Relaxed structures: Bi4Se3O4

In Bi4Se3O4, every Bi atom was replaced by P or As. Each began in the structure of Bi4Se3O4, and the atoms and the lattice relaxed within its symmetry.

Bi4Se3O4 (Amm2), relaxed in HSE03:
{"group": "Amm2", "cell": {"a": 8.35, "b": 3.906, "c": 13.315}, "sites": [["Bi", "2a", 0, 0, 0.0027], ["Bi", "2b", 0.5, 0, 0.0184], ["Bi", "4c", 0.2317, 0, 0.6896], ["O", "2a", 0, 0, 0.5839], ["O", "2b", 0.5, 0, 0.6123], ["O", "4c", 0.24, 0, 0.0862], ["Se", "2a", 0, 0, 0.2973], ["Se", "4c", 0.3548, 0, 0.3523]]}

P4Se3O4 (Amm2), unstable to distortion according to a learned potential, relaxed in PBEsol:
{"group": "Amm2", "cell": {"a": 9.529, "b": 3.257, "c": 13.382}, "sites": [["O", "2a", 0, 0, 0.514], ["O", "2b", 0.5, 0, 0.7102], ["O", "4c", 0.3633, 0, 0.0703], ["P", "2a", 0, 0, 0.0582], ["P", "2b", 0.5, 0, 0.0108], ["P", "4c", 0.3311, 0, 0.7194], ["Se", "2a", 0, 0, 0.2173], ["Se", "4c", 0.2974, 0, 0.3405]]}

P4Se3O4 (Amm2), unstable to distortion according to a learned potential, relaxed in HSE06 (doubtful: it relaxed to a cell whose proportions differ from the given one's by over 8%):
{"group": "Amm2", "cell": {"a": 10.705, "b": 3.265, "c": 14.556}, "sites": [["O", "2a", 0, 0, 0.4959], ["O", "2b", 0.5, 0, 0.7515], ["O", "4c", 0.3814, 0, 0.0881], ["P", "2a", 0, 0, 0.0379], ["P", "2b", 0.5, 0, 0.0321], ["P", "4c", 0.3528, 0, 0.7257], ["Se", "2a", 0, 0, 0.18], ["Se", "4c", 0.2821, 0, 0.323]]}

P4Se3O4 (Amm2), unstable to distortion according to a learned potential, relaxed in HSE03 (doubtful: it relaxed to a cell whose proportions differ from the given one's by over 8%):
{"group": "Amm2", "cell": {"a": 10.607, "b": 3.266, "c": 14.63}, "sites": [["O", "2a", 0, 0, 0.497], ["O", "2b", 0.5, 0, 0.7507], ["O", "4c", 0.3803, 0, 0.0882], ["P", "2a", 0, 0, 0.0387], ["P", "2b", 0.5, 0, 0.0325], ["P", "4c", 0.3513, 0, 0.7251], ["Se", "2a", 0, 0, 0.1805], ["Se", "4c", 0.2802, 0, 0.3224]]}

As4Se3O4 (Amm2), unstable to distortion according to a learned potential, relaxed in r2SCAN:
{"group": "Amm2", "cell": {"a": 7.889, "b": 3.465, "c": 13.484}, "sites": [["As", "2a", 0, 0, 0.0234], ["As", "2b", 0.5, 0, 0.0437], ["As", "4c", 0.2299, 0, 0.698], ["O", "2a", 0, 0, 0.5803], ["O", "2b", 0.5, 0, 0.6144], ["O", "4c", 0.2493, 0, 0.0844], ["Se", "2a", 0, 0, 0.2798], ["Se", "4c", 0.3501, 0, 0.3322]]}

As4Se3O4 (Amm2), unstable to distortion according to a learned potential, relaxed in PBEsol:
{"group": "Amm2", "cell": {"a": 7.883, "b": 3.467, "c": 12.747}, "sites": [["As", "2a", 0, 0, 0.016], ["As", "2b", 0.5, 0, 0.0368], ["As", "4c", 0.2291, 0, 0.6952], ["O", "2a", 0, 0, 0.58], ["O", "2b", 0.5, 0, 0.6154], ["O", "4c", 0.2456, 0, 0.082], ["Se", "2a", 0, 0, 0.2868], ["Se", "4c", 0.3485, 0, 0.3406]]}

As4Se3O4 (Amm2), unstable to distortion according to a learned potential, relaxed in HSE06:
{"group": "Amm2", "cell": {"a": 7.83, "b": 3.445, "c": 13.701}, "sites": [["As", "2a", 0, 0, 0.0273], ["As", "2b", 0.5, 0, 0.0454], ["As", "4c", 0.2294, 0, 0.6974], ["O", "2a", 0, 0, 0.5831], ["O", "2b", 0.5, 0, 0.6139], ["O", "4c", 0.2491, 0, 0.0857], ["Se", "2a", 0, 0, 0.2771], ["Se", "4c", 0.3502, 0, 0.3288]]}

As4Se3O4 (Amm2), unstable to distortion according to a learned potential, relaxed in HSE03:
{"group": "Amm2", "cell": {"a": 7.837, "b": 3.449, "c": 13.69}, "sites": [["As", "2a", 0, 0, 0.0271], ["As", "2b", 0.5, 0, 0.0452], ["As", "4c", 0.2295, 0, 0.6974], ["O", "2a", 0, 0, 0.5829], ["O", "2b", 0.5, 0, 0.6138], ["O", "4c", 0.2491, 0, 0.0856], ["Se", "2a", 0, 0, 0.2774], ["Se", "4c", 0.35, 0, 0.3291]]}
